Relaxed surfaces of CrAl3O6 (P-31c)

Miller indices refer to the conventional cell with roughly a = 4.8 Å, c = 17.8 Å. A slab's termination, or an adsorbate's site, needn't be the most stable one. Unless it was free, the lattice is the bulk crystal's, which may come from another functional.

A (0001) slab (12 Al, 4 Cr and 24 O atoms), relaxed in r2SCAN+U:
40
Lattice="4.7862 0 0 -2.3931 4.1449 0 0 0 31.5612" pbc="T T F"
Al 0 0 7.947
O 3.101 0.037 8.043
O 0.875 1.441 8.043
O 3.204 2.667 8.043
Al 0 2.763 8.907
Al 2.393 1.382 9.157
O -0.779 1.49 10.171
O 1.493 2.725 10.171
O -0.713 4.075 10.171
Cr 0 0 11.195
Cr 0 2.763 11.531
O 3.317 0.033 12.54
O 0.763 1.256 12.54
O 3.099 2.856 12.54
Al 2.393 1.382 13.382
Al 0 0 13.86
O 1.66 0.112 14.697
O 3.859 1.382 14.697
O 1.66 2.651 14.697
Al 0 2.763 15.525
Al 2.393 1.382 16.029
O 0.733 1.494 16.856
O -1.466 2.763 16.856
O 0.733 4.033 16.856
Al 0 0 17.693
Al 0 2.763 18.172
O -0.706 1.289 19.013
O 1.63 2.889 19.013
O -0.924 4.112 19.013
Cr 2.393 1.382 20.023
Cr 0 0 20.358
O 3.107 0.07 21.383
O 0.9 1.42 21.383
O 3.172 2.655 21.383
Al 0 2.763 22.396
Al 2.393 1.382 22.647
O -0.811 1.478 23.511
O 1.519 2.703 23.511
O -0.707 4.108 23.511
Al 0 0 23.606
